Relaxed structures from a DFT study of these cases:
- the reaction AlCl3* + NH3(g) → AlCl3(NH3)* at a top Al atom (originally bonded to 3 O) on bare amorphous Al2O3
- the reaction AlCl3(NH3)* + 3 H* (on O) → Al vacancy holding 3 H + AlCl3(NH3)(g) at a top Al atom (originally bonded to 3 O) on bare amorphous Al2O3
- the reaction Al* + 3 HCl(g) + NH3(g) → Al vacancy holding 3 H + AlCl3(NH3)(g) at a top Al atom (originally bonded to 3 O) on bare amorphous Al2O3
- a top Al atom (originally bonded to 3 O) carrying 3 Cl (the surface has 3 H on its O atoms) on bare amorphous Al2O3
- a top Al atom (originally bonded to 3 O) carrying 3 Cl and 1 NH3 (the surface has 3 H on its O atoms) on bare amorphous Al2O3

They can include metastable forms and reference structures, such as a clean host or a free molecule. Learned potentials proposed many of the starting structures, and made any amorphous part.

A slab (Al36Cl3H12NO57), relaxed in r2SCAN+rVV10 with the first 52 atoms held:
109
Lattice="10.3634 0 0 -0.0736 10.699 0 0 0 30" pbc="T T F"
H 0.559 4.656 6
H 9.607 0.713 6.199
H 5.632 10.403 6.731
O 0.467 5.129 6.829
O 9.748 10.666 6.761
H 9.216 6.821 7.071
O 5.081 10.394 7.52
H 5.85 3.325 7.611
H 1.074 0.032 7.696
O 8.667 6.339 7.703
O 9.895 2.857 7.856
O 7.309 9.059 7.923
O 7.394 1.112 8.008
O 5.21 2.731 8.013
O 2.407 3.369 8.13
Al 9.449 4.684 8.081
Al 1.776 5.05 8.104
O 2.843 6.349 8.106
Al 8.641 10.293 8.097
O 1.708 0.529 8.281
Al 1.059 2.227 8.485
Al 5.694 1.061 8.626
O 7.882 4.029 8.639
O 9.609 8.793 8.656
Al 8.473 2.212 8.85
Al 5.698 9.097 8.78
Al 8.071 7.672 8.858
O 3.776 9.044 9.201
Al 3.864 3.176 9.336
O 0.419 4.942 9.326
O 9.387 0.712 9.424
Al 3.141 7.388 9.432
O 4.031 1.361 9.509
O 6.329 7.542 9.528
Al 2.936 10.63 9.5
O 5.972 10.427 9.972
Al 6.879 4.149 10.114
O 0.801 2.328 10.245
O 5.134 4.168 10.174
Al 10.305 8.272 10.16
O 1.593 7.613 10.329
O 9.011 7.104 10.36
O 7.605 2.534 10.503
O 2.728 4.054 10.619
Al 0.226 0.58 10.739
O 4.096 6.629 10.674
Al 0.954 4.024 10.781
O 1.936 10.629 10.955
O 7.274 5.504 11.122
Al 5.875 6.843 11.183
O 9.971 9.604 11.252
Al 4.009 4.947 11.604
Al 5.91 10.137 11.715
Al 8.932 6.017 11.79
O 10.167 4.647 11.944
Al 8.108 1.852 12.044
Al 1.731 7.19 12.049
O 9.803 1.362 12.161
O 6.282 8.392 12.176
O 2.301 5.644 12.524
O 5.295 5.831 12.539
O 0.013 7.342 12.52
O 7.19 0.432 12.61
O 4.367 10.473 12.598
Al 2.476 10.284 12.671
O 2.627 8.411 12.923
Al 9.968 9.025 12.926
O 3.878 3.983 13.279
O 2.255 1.379 13.382
O 7.716 2.893 13.428
O 0.835 10.125 13.504
O 8.654 5.631 13.604
Al 0.442 1.202 13.659
Al 10.168 4.684 13.769
Al 6.897 8.351 13.865
O 8.492 9.099 13.867
Al 3.359 2.511 14.046
O 0.058 2.98 14.204
Al 2.584 5.1 14.188
Al 5.232 5.761 14.227
Al 7.845 0.065 14.428
Al 4.749 10.596 14.377
O 4.84 1.7 14.517
Al 6.306 2.727 14.579
O 6.524 6.887 14.714
Al 2.919 8.12 14.654
O 6.267 9.791 14.706
O 9.45 0.792 14.771
O 3.674 6.438 14.779
Al 8.827 2.456 14.935
O 0.964 5.495 14.874
O 6.13 4.446 15.023
Al 7.706 5.525 15.094
O 3.523 9.661 15.095
O 2.689 3.573 15.327
O 7.29 1.567 15.455
O 1.507 7.847 15.721
O 8.582 4.039 15.782
H 1.912 3.434 15.898
H 1.313 8.614 16.278
H 9.207 4.175 16.542
Cl 8.863 6.834 16.501
Al 0.939 6.278 16.617
H 3.308 5.006 16.95
N 2.829 5.822 17.32
H 3.468 6.608 17.275
Cl 0.467 4.183 17.596
H 2.643 5.652 18.305
Cl 0.788 7.494 18.511

A slab (Al36Cl3H12NO57), relaxed in r2SCAN+rVV10 with the first 52 atoms held:
109
Lattice="10.3634 0 0 -0.0736 10.699 0 0 0 30" pbc="T T F"
H 0.559 4.656 6
H 9.607 0.713 6.199
H 5.632 10.403 6.731
O 0.467 5.129 6.829
O 9.748 10.666 6.761
H 9.216 6.821 7.071
O 5.081 10.394 7.52
H 5.85 3.325 7.611
H 1.074 0.032 7.696
O 8.667 6.339 7.703
O 9.895 2.857 7.856
O 7.309 9.059 7.923
O 7.394 1.112 8.008
O 5.21 2.731 8.013
O 2.407 3.369 8.13
Al 9.449 4.684 8.081
Al 1.776 5.05 8.104
O 2.843 6.349 8.106
Al 8.641 10.293 8.097
O 1.708 0.529 8.281
Al 1.059 2.227 8.485
Al 5.694 1.061 8.626
O 7.882 4.029 8.639
O 9.609 8.793 8.656
Al 8.473 2.212 8.85
Al 5.698 9.097 8.78
Al 8.071 7.672 8.858
O 3.776 9.044 9.201
Al 3.864 3.176 9.336
O 0.419 4.942 9.326
O 9.387 0.712 9.424
Al 3.141 7.388 9.432
O 4.031 1.361 9.509
O 6.329 7.542 9.528
Al 2.936 10.63 9.5
O 5.972 10.427 9.972
Al 6.879 4.149 10.114
O 0.801 2.328 10.245
O 5.134 4.168 10.174
Al 10.305 8.272 10.16
O 1.593 7.613 10.329
O 9.011 7.104 10.36
O 7.605 2.534 10.503
O 2.728 4.054 10.619
Al 0.226 0.58 10.739
O 4.096 6.629 10.674
Al 0.954 4.024 10.781
O 1.936 10.629 10.955
O 7.274 5.504 11.122
Al 5.875 6.843 11.183
O 9.971 9.604 11.252
Al 4.009 4.947 11.604
Al 5.907 10.139 11.711
Al 8.929 6.013 11.786
O 10.15 4.635 11.935
Al 8.108 1.855 12.042
Al 1.729 7.188 12.055
O 9.799 1.353 12.166
O 6.286 8.397 12.174
O 2.262 5.626 12.527
O 5.303 5.829 12.536
O 0.005 7.343 12.521
O 7.188 0.435 12.609
O 4.364 10.472 12.585
Al 2.468 10.28 12.68
O 2.608 8.421 12.928
Al 9.955 9.026 12.914
O 3.875 3.979 13.254
O 2.24 1.37 13.374
O 7.712 2.897 13.424
O 0.815 10.115 13.535
O 8.666 5.634 13.607
Al 0.431 1.205 13.669
Al 10.183 4.686 13.758
Al 6.893 8.361 13.863
O 8.49 9.109 13.875
Al 3.35 2.511 14.022
O 0.042 2.983 14.204
Al 2.596 5.104 14.201
Al 5.225 5.786 14.23
Al 7.831 0.082 14.422
Al 4.744 10.607 14.36
O 4.836 1.705 14.491
Al 6.289 2.74 14.566
O 3.665 6.485 14.683
O 6.535 6.897 14.712
Al 2.923 8.136 14.67
O 6.259 9.799 14.705
O 9.438 0.801 14.791
Al 8.812 2.474 14.934
O 0.963 5.482 14.89
O 6.132 4.459 14.996
Al 7.692 5.518 15.073
O 3.495 9.701 15.072
O 2.698 3.569 15.291
O 7.274 1.583 15.452
O 1.456 7.891 15.697
H 0.874 8.659 15.696
O 8.57 4.058 15.794
H 2.041 3.466 15.99
Cl 8.873 6.897 16.47
H 9.194 4.2 16.557
Al 0.991 6.279 16.585
Cl 3.058 5.977 17.443
Cl 0.359 4.309 17.692
N 0.691 7.34 18.329
H 10.216 7.905 18.416
H 1.51 7.921 18.48
H 0.68 6.65 19.075

A slab (Al36Cl3H12NO57), relaxed in r2SCAN+rVV10 with the first 52 atoms held:
109
Lattice="10.3634 0 0 -0.0736 10.699 0 0 0 30" pbc="T T F"
H 0.559 4.656 6
H 9.607 0.713 6.199
H 5.632 10.403 6.731
O 0.467 5.129 6.829
O 9.748 10.666 6.761
H 9.216 6.821 7.071
O 5.081 10.394 7.52
H 5.85 3.325 7.611
H 1.074 0.032 7.696
O 8.667 6.339 7.703
O 9.895 2.857 7.856
O 7.309 9.059 7.923
O 7.394 1.112 8.008
O 5.21 2.731 8.013
O 2.407 3.369 8.13
Al 9.449 4.684 8.081
Al 1.776 5.05 8.104
O 2.843 6.349 8.106
Al 8.641 10.293 8.097
O 1.708 0.529 8.281
Al 1.059 2.227 8.485
Al 5.694 1.061 8.626
O 7.882 4.029 8.639
O 9.609 8.793 8.656
Al 8.473 2.212 8.85
Al 5.698 9.097 8.78
Al 8.071 7.672 8.858
O 3.776 9.044 9.201
Al 3.864 3.176 9.336
O 0.419 4.942 9.326
O 9.387 0.712 9.424
Al 3.141 7.388 9.432
O 4.031 1.361 9.509
O 6.329 7.542 9.528
Al 2.936 10.63 9.5
O 5.972 10.427 9.972
Al 6.879 4.149 10.114
O 0.801 2.328 10.245
O 5.134 4.168 10.174
Al 10.305 8.272 10.16
O 1.593 7.613 10.329
O 9.011 7.104 10.36
O 7.605 2.534 10.503
O 2.728 4.054 10.619
Al 0.226 0.58 10.739
O 4.096 6.629 10.674
Al 0.954 4.024 10.781
O 1.936 10.629 10.955
O 7.274 5.504 11.122
Al 5.875 6.843 11.183
O 9.971 9.604 11.252
Al 4.009 4.947 11.604
Al 5.845 10.179 11.715
Al 8.923 6.028 11.78
Al 8.092 1.877 12.022
O 10.207 4.701 11.961
Al 1.784 7.171 12.069
O 9.77 1.352 12.157
O 6.251 8.437 12.157
O 0.059 7.359 12.54
O 7.123 0.495 12.583
O 5.224 5.933 12.59
O 4.312 10.519 12.624
O 2.403 5.603 12.683
Al 2.423 10.336 12.685
O 4.525 3.512 12.809
Al 9.953 9.047 12.921
O 2.576 8.46 12.964
O 2.141 1.446 13.263
O 7.684 3.05 13.274
O 8.621 5.715 13.577
O 0.782 10.158 13.585
Al 0.353 1.257 13.691
Al 3.415 2.522 13.676
Al 10.089 4.699 13.783
Al 6.877 8.448 13.833
O 8.461 9.186 13.83
Al 6.036 2.919 14.169
O 10.318 3.018 14.21
Al 5.191 5.987 14.276
Al 7.724 0.187 14.379
Al 2.414 5.425 14.446
Al 4.687 10.689 14.427
O 4.672 1.728 14.591
O 6.529 7.024 14.746
Al 2.833 8.289 14.728
O 6.205 9.85 14.696
O 9.317 0.886 14.794
Al 8.635 2.567 14.849
O 3.637 6.671 14.794
O 2.836 3.758 14.866
O 6.055 4.584 14.927
O 0.762 5.555 14.984
Al 7.621 5.582 15.026
O 3.419 9.816 15.149
O 7.077 1.74 15.198
O 8.514 4.16 15.731
H 0.75 8.668 15.683
H 2.596 3.537 15.775
O 1.386 7.944 15.768
Cl 8.82 7.073 16.444
H 9.054 4.268 16.565
Al 0.71 6.348 16.682
Cl 2.789 5.659 17.312
Cl 10.271 4.567 17.954
N 0.703 7.462 18.401
H 1.387 8.211 18.356
H 10.165 7.858 18.647
H 0.981 6.835 19.15

A slab (Al36Cl3H12NO57), relaxed in r2SCAN+rVV10 with the first 52 atoms held:
109
Lattice="10.3634 0 0 -0.0736 10.699 0 0 0 30" pbc="T T F"
H 0.559 4.656 6
H 9.607 0.713 6.199
H 5.632 10.403 6.731
O 0.467 5.129 6.829
O 9.748 10.666 6.761
H 9.216 6.821 7.071
O 5.081 10.394 7.52
H 5.85 3.325 7.611
H 1.074 0.032 7.696
O 8.667 6.339 7.703
O 9.895 2.857 7.856
O 7.309 9.059 7.923
O 7.394 1.112 8.008
O 5.21 2.731 8.013
O 2.407 3.369 8.13
Al 9.449 4.684 8.081
Al 1.776 5.05 8.104
O 2.843 6.349 8.106
Al 8.641 10.293 8.097
O 1.708 0.529 8.281
Al 1.059 2.227 8.485
Al 5.694 1.061 8.626
O 7.882 4.029 8.639
O 9.609 8.793 8.656
Al 8.473 2.212 8.85
Al 5.698 9.097 8.78
Al 8.071 7.672 8.858
O 3.776 9.044 9.201
Al 3.864 3.176 9.336
O 0.419 4.942 9.326
O 9.387 0.712 9.424
Al 3.141 7.388 9.432
O 4.031 1.361 9.509
O 6.329 7.542 9.528
Al 2.936 10.63 9.5
O 5.972 10.427 9.972
Al 6.879 4.149 10.114
O 0.801 2.328 10.245
O 5.134 4.168 10.174
Al 10.305 8.272 10.16
O 1.593 7.613 10.329
O 9.011 7.104 10.36
O 7.605 2.534 10.503
O 2.728 4.054 10.619
Al 0.226 0.58 10.739
O 4.096 6.629 10.674
Al 0.954 4.024 10.781
O 1.936 10.629 10.955
O 7.274 5.504 11.122
Al 5.875 6.843 11.183
O 9.971 9.604 11.252
Al 4.009 4.947 11.604
Al 5.933 10.165 11.719
Al 8.933 6.011 11.785
O 10.021 4.494 11.914
Al 8.166 1.894 12.045
Al 1.764 7.198 12.034
O 9.839 1.33 12.211
O 6.276 8.414 12.167
O 2.295 5.627 12.437
O 0.034 7.308 12.509
O 7.217 0.494 12.634
O 5.28 5.844 12.552
O 4.393 10.493 12.601
Al 2.507 10.25 12.671
O 2.682 8.389 12.919
Al 9.96 8.98 12.903
O 7.87 3.052 13.348
O 3.873 3.988 13.281
O 2.293 1.308 13.448
O 0.854 10.04 13.498
O 8.545 5.696 13.575
Al 0.449 1.079 13.723
Al 9.65 4.252 13.694
O 8.476 9.042 13.835
Al 6.849 8.341 13.864
Al 3.413 2.491 14.04
Al 2.446 5.034 14.091
Al 5.12 5.715 14.239
Al 7.895 0.051 14.402
O 0.069 2.779 14.374
Al 4.765 10.607 14.384
O 4.949 1.737 14.495
Al 6.488 2.759 14.515
O 0.674 5.272 14.51
H 0.456 6.221 14.479
O 6.404 6.9 14.73
Al 2.874 8.087 14.691
O 6.3 9.823 14.709
O 3.529 6.335 14.798
O 9.52 0.586 14.91
O 6.134 4.434 15.003
Al 7.608 5.551 15.057
O 3.563 9.62 15.088
H 1.52 3.194 15.248
O 2.454 3.51 15.212
O 7.414 1.608 15.455
Al 9.104 2.236 15.535
O 1.377 7.731 15.549
O 8.706 4.137 15.747
H 0.832 8.504 15.724
Cl 8.575 6.802 16.717
H 1.024 6.247 16.775
H 1.599 4.726 17.04
Al 9.438 4.689 17.29
N 0.899 5.398 17.357
Cl 10.19 2.384 17.494
H 1.137 5.646 18.315
Cl 8.577 4.669 19.227

A slab (Al36Cl3H12NO57), relaxed in r2SCAN+rVV10 with the first 52 atoms held:
109
Lattice="10.3634 0 0 -0.0736 10.699 0 0 0 30" pbc="T T F"
H 0.559 4.656 6
H 9.607 0.713 6.199
H 5.632 10.403 6.731
O 0.467 5.129 6.829
O 9.748 10.666 6.761
H 9.216 6.821 7.071
O 5.081 10.394 7.52
H 5.85 3.325 7.611
H 1.074 0.032 7.696
O 8.667 6.339 7.703
O 9.895 2.857 7.856
O 7.309 9.059 7.923
O 7.394 1.112 8.008
O 5.21 2.731 8.013
O 2.407 3.369 8.13
Al 9.449 4.684 8.081
Al 1.776 5.05 8.104
O 2.843 6.349 8.106
Al 8.641 10.293 8.097
O 1.708 0.529 8.281
Al 1.059 2.227 8.485
Al 5.694 1.061 8.626
O 7.882 4.029 8.639
O 9.609 8.793 8.656
Al 8.473 2.212 8.85
Al 5.698 9.097 8.78
Al 8.071 7.672 8.858
O 3.776 9.044 9.201
Al 3.864 3.176 9.336
O 0.419 4.942 9.326
O 9.387 0.712 9.424
Al 3.141 7.388 9.432
O 4.031 1.361 9.509
O 6.329 7.542 9.528
Al 2.936 10.63 9.5
O 5.972 10.427 9.972
Al 6.879 4.149 10.114
O 0.801 2.328 10.245
O 5.134 4.168 10.174
Al 10.305 8.272 10.16
O 1.593 7.613 10.329
O 9.011 7.104 10.36
O 7.605 2.534 10.503
O 2.728 4.054 10.619
Al 0.226 0.58 10.739
O 4.096 6.629 10.674
Al 0.954 4.024 10.781
O 1.936 10.629 10.955
O 7.274 5.504 11.122
Al 5.875 6.843 11.183
O 9.971 9.604 11.252
Al 4.009 4.947 11.604
Al 5.844 10.158 11.694
Al 8.929 6.042 11.775
Al 8.095 1.875 12.01
O 10.143 4.658 11.965
Al 1.848 7.161 12.046
O 9.765 1.365 12.149
O 6.249 8.432 12.137
O 7.217 0.415 12.493
O 0.114 7.314 12.492
O 2.469 5.607 12.633
O 5.218 5.962 12.618
O 4.35 10.518 12.624
Al 2.45 10.374 12.681
O 4.565 3.519 12.891
O 2.579 8.486 12.948
Al 10.079 8.982 12.916
O 2.202 1.453 13.292
O 7.597 2.886 13.38
O 0.776 10.226 13.541
O 8.543 5.814 13.556
Al 0.384 1.291 13.655
Al 3.4 2.585 13.843
Al 9.947 4.682 13.81
Al 6.874 8.402 13.797
O 8.528 9.032 13.754
Al 7.864 10.655 14.104
O 10.315 2.986 14.16
Al 5.948 3.068 14.178
Al 5.146 6.036 14.319
Al 2.424 5.31 14.394
Al 4.746 10.674 14.418
O 4.78 1.715 14.605
O 6.341 9.923 14.631
Al 2.78 8.275 14.727
O 9.193 0.926 14.775
O 0.737 5.632 14.781
O 6.473 7.088 14.786
Al 8.644 2.638 14.898
O 2.753 3.746 14.941
O 3.561 6.611 14.899
O 6.073 4.671 14.973
H 0.679 6.642 15.007
Al 7.613 5.659 15.094
O 3.547 9.726 15.159
O 1.158 7.988 15.364
O 7.058 2.251 15.649
O 8.841 4.332 15.566
H 1.428 3.361 16.205
H 0.981 8.026 16.31
H 6.85 2.394 16.577
H 0.376 2.248 16.847
N 0.728 3.196 16.953
Cl 8.328 6.662 16.972
Al 9.708 4.657 17.168
H 1.24 3.207 17.833
Cl 0.909 5.917 18.025
Cl 8.483 3.556 18.561

A slab (Al36Cl3H12NO57), relaxed in r2SCAN+rVV10 with the first 52 atoms held:
109
Lattice="10.3634 0 0 -0.0736 10.699 0 0 0 30" pbc="T T F"
H 0.559 4.656 6
H 9.607 0.713 6.199
H 5.632 10.403 6.731
O 0.467 5.129 6.829
O 9.748 10.666 6.761
H 9.216 6.821 7.071
O 5.081 10.394 7.52
H 5.85 3.325 7.611
H 1.074 0.032 7.696
O 8.667 6.339 7.703
O 9.895 2.857 7.856
O 7.309 9.059 7.923
O 7.394 1.112 8.008
O 5.21 2.731 8.013
O 2.407 3.369 8.13
Al 9.449 4.684 8.081
Al 1.776 5.05 8.104
O 2.843 6.349 8.106
Al 8.641 10.293 8.097
O 1.708 0.529 8.281
Al 1.059 2.227 8.485
Al 5.694 1.061 8.626
O 7.882 4.029 8.639
O 9.609 8.793 8.656
Al 8.473 2.212 8.85
Al 5.698 9.097 8.78
Al 8.071 7.672 8.858
O 3.776 9.044 9.201
Al 3.864 3.176 9.336
O 0.419 4.942 9.326
O 9.387 0.712 9.424
Al 3.141 7.388 9.432
O 4.031 1.361 9.509
O 6.329 7.542 9.528
Al 2.936 10.63 9.5
O 5.972 10.427 9.972
Al 6.879 4.149 10.114
O 0.801 2.328 10.245
O 5.134 4.168 10.174
Al 10.305 8.272 10.16
O 1.593 7.613 10.329
O 9.011 7.104 10.36
O 7.605 2.534 10.503
O 2.728 4.054 10.619
Al 0.226 0.58 10.739
O 4.096 6.629 10.674
Al 0.954 4.024 10.781
O 1.936 10.629 10.955
O 7.274 5.504 11.122
Al 5.875 6.843 11.183
O 9.971 9.604 11.252
Al 4.009 4.947 11.604
Al 5.96 10.151 11.717
Al 8.925 6.004 11.763
O 10.097 4.577 11.938
Al 1.77 7.179 12.045
Al 8.134 1.892 12.05
O 9.819 1.312 12.184
O 6.297 8.405 12.181
O 0.063 7.348 12.517
O 7.248 0.439 12.625
O 2.265 5.621 12.574
O 5.278 5.855 12.552
O 4.421 10.494 12.602
Al 2.537 10.266 12.654
O 2.74 8.396 12.872
Al 9.958 9.005 12.882
O 7.653 3.03 13.262
O 3.905 4.007 13.318
O 2.325 1.312 13.428
O 8.589 5.74 13.529
O 0.879 10.037 13.519
Al 0.475 1.139 13.67
Al 9.883 4.476 13.761
Al 6.895 8.347 13.878
O 8.514 9.062 13.859
Al 3.445 2.491 14.048
O 0.079 2.848 14.186
Al 5.15 5.666 14.238
Al 2.439 5.053 14.265
Al 7.936 0.085 14.404
Al 4.82 10.616 14.378
O 4.964 1.717 14.525
Al 6.473 2.758 14.527
Al 3.074 8.076 14.592
O 6.44 6.889 14.72
O 6.348 9.836 14.734
O 3.593 6.371 14.833
O 9.562 0.654 14.858
O 0.737 5.333 14.884
Al 7.66 5.545 15.001
H 0.949 8.871 15.031
O 6.181 4.442 15.061
O 3.633 9.608 15.088
H 0.829 7.258 15.193
O 2.691 3.515 15.313
Al 9.177 2.341 15.422
O 1.39 8.05 15.357
O 7.484 1.674 15.476
O 8.866 4.233 15.601
H 2.034 3.235 15.965
Cl 8.87 6.982 16.448
Al 10.237 5.065 16.558
Cl 0.228 2.437 17.194
Cl 1.622 5.661 17.722
H 8.324 4.368 18.253
N 9.244 4.788 18.354
H 9.131 5.68 18.824
H 9.794 4.182 18.954
